Relaxed surfaces of Zn3Sn5Ge2P6 (I-43m)

Miller indices refer to the conventional cell with roughly a = 11.6 Å. A slab's termination, or an adsorbate's site, needn't be the most stable one. Unless it was free, the lattice is the bulk crystal's, which may come from another functional.

A (510) slab (20 Ge, 60 P, 50 Sn and 30 Zn atoms), relaxed in r2SCAN with the first 56 atoms held:
160
Lattice="11.5483 0 0 -5.7742 29.4426 0 0 0 25.6041" pbc="T T F"
Sn 5.774 5.124 10.961
Zn 0 5.096 11.103
P 4.494 12.458 11.106
Sn 0 19.674 11.075
Zn 5.774 19.817 11.103
P -1.446 27.338 11.133
Ge -1.492 12.494 11.16
P 4.328 27.144 11.263
P 7.22 15.317 11.509
P 7.22 0.407 11.635
Sn 8.762 8.045 11.591
Sn 2.988 7.809 11.748
P 1.446 15.447 11.704
Sn -3.033 22.648 11.67
Sn 3.033 22.648 11.67
P 1.446 0.536 11.83
P 4.328 18.153 12.076
Ge 4.282 3.359 12.179
P 10.268 3.395 12.233
Zn 5.774 10.758 12.236
P -1.446 17.958 12.206
Zn 5.774 25.479 12.236
Sn 0 25.622 12.264
Sn 0 10.729 12.379
Sn 2.787 13.51 12.684
P 1.28 6.231 12.8
Ge 7.266 6.285 12.764
Ge 1.492 20.893 12.84
P 7.054 20.947 12.804
Zn -2.887 28.31 12.802
Zn 2.887 28.31 12.802
Sn 8.561 13.668 12.92
Sn 5.774 16.449 13.225
Sn 5.774 1.556 13.34
Zn 0 1.699 13.368
P 4.328 9.22 13.398
Zn 0 16.42 13.368
Ge -1.492 23.819 13.425
P 4.494 23.782 13.371
P -1.446 9.025 13.528
P -4.328 26.641 13.774
Sn 2.741 4.53 13.934
Sn 8.807 4.53 13.934
P 7.22 11.731 13.9
Sn -2.787 19.369 13.856
Sn 2.988 19.133 14.013
P 1.446 26.771 13.969
P 1.446 11.86 14.095
P 10.103 0.034 14.341
Ge 4.282 14.683 14.444
Zn 0 7.361 14.501
Sn 5.774 7.504 14.529
P -1.28 14.72 14.498
Zn 5.774 22.082 14.501
P -1.446 29.282 14.471
Sn 0 22.053 14.644
P 7.654 7.772 7.048
Ge 9.231 9.497 6.985
Sn 8.2 14.587 7.013
Sn -0.07 2.36 7.241
P -3.793 22.759 7.336
Sn 1.864 0.025 7.497
P -2.043 24.053 7.544
P 5.439 11.3 7.571
P 5.096 25.568 7.737
Ge 2.287 13.999 7.915
Sn 2.666 20.766 8.019
Sn 6.063 16.475 8.117
P 2.071 28.561 8.233
Zn 6.388 9.22 8.343
Ge -4.733 27.033 8.355
P 6.883 12.712 8.52
Sn -3.361 20.597 8.545
Sn 0.263 22.9 8.536
Zn 5.631 2.483 8.592
Zn 8.343 6.217 8.562
Zn -0.085 17.293 8.586
Ge 9.625 0.723 8.701
P 4.119 0.778 8.785
Sn -0.458 8.812 8.836
P -1.659 15.719 8.889
Zn 5.795 23.491 8.891
Sn 3.269 11.681 9.059
P 3.973 15.505 9.065
P 7.256 3.995 9.217
Sn 3.128 26.41 9.189
P 1.084 3.723 9.324
Zn 2.677 5.315 9.274
Sn 8.722 11.103 9.384
P 1.564 18.64 9.367
P 7.071 18.503 9.504
Sn -2.723 25.712 9.502
P 4.293 6.821 9.764
Sn 0.234 14.148 9.848
P 4.476 21.6 9.841
Zn 0.214 28.792 9.888
P 10.188 6.687 9.96
Ge -1.384 21.49 9.977
Zn 5.746 14.126 10.125
Sn 5.686 28.899 10.142
Ge 1.502 24.499 10.339
Ge 1.611 9.724 10.368
Sn 2.738 2.147 10.456
Sn 8.657 2.249 10.615
P 7.07 9.613 10.601
Zn -2.863 16.971 10.567
Zn 2.891 16.968 10.597
P -4.489 24.351 10.681
P 1.287 2.829 14.96
Zn 2.914 10.22 15.033
Zn 8.669 10.217 15.003
P 1.309 17.555 14.989
Sn 2.883 24.883 14.978
Ge 7.219 2.8 15.216
Ge 7.395 17.45 15.234
Sn -2.895 25.144 15.214
Zn -0.022 13.06 15.482
Sn 5.735 27.735 15.513
Ge 4.366 5.713 15.631
P 4.455 20.466 15.642
Zn -0.064 27.718 15.708
P 10.218 5.643 15.755
Sn 6.009 13.036 15.752
P -1.332 20.207 15.809
P 1.281 8.709 16.095
Sn 3.097 1.48 16.186
P 7.33 8.551 16.233
Sn 2.951 16.077 16.219
P -4.456 23.303 16.172
Sn 8.808 0.952 16.316
Zn -2.955 21.663 16.302
P 1.525 23.121 16.365
P -1.813 11.688 16.537
Sn -2.506 15.508 16.539
Zn 0.06 3.869 16.694
P 4.109 11.472 16.715
Sn 5.337 18.345 16.772
Ge 0.765 0.404 16.958
Sn 2.397 6.637 17.045
Zn 5.682 9.899 17.015
Zn 2.641 21.033 17.039
Ge 4.364 25.998 16.964
P -1.561 26.27 16.985
Sn 6.016 4.33 17.09
P 1.097 14.489 17.086
Zn 0.58 18.012 17.212
Zn 0.149 24.816 17.17
P 1.239 28.997 17.416
Sn 0.267 10.731 17.503
Sn 8.423 6.456 17.602
Ge 8.055 13.196 17.687
Sn 5.084 23.505 17.721
P 10.764 1.793 17.779
Sn 1.998 26.737 17.935
P -0.343 15.918 18.022
P 3.72 3.189 18.117
P 1.971 4.491 18.289
P 1.904 19.432 18.495
Sn 2.418 12.618 18.59
Ge 3.446 17.693 18.596
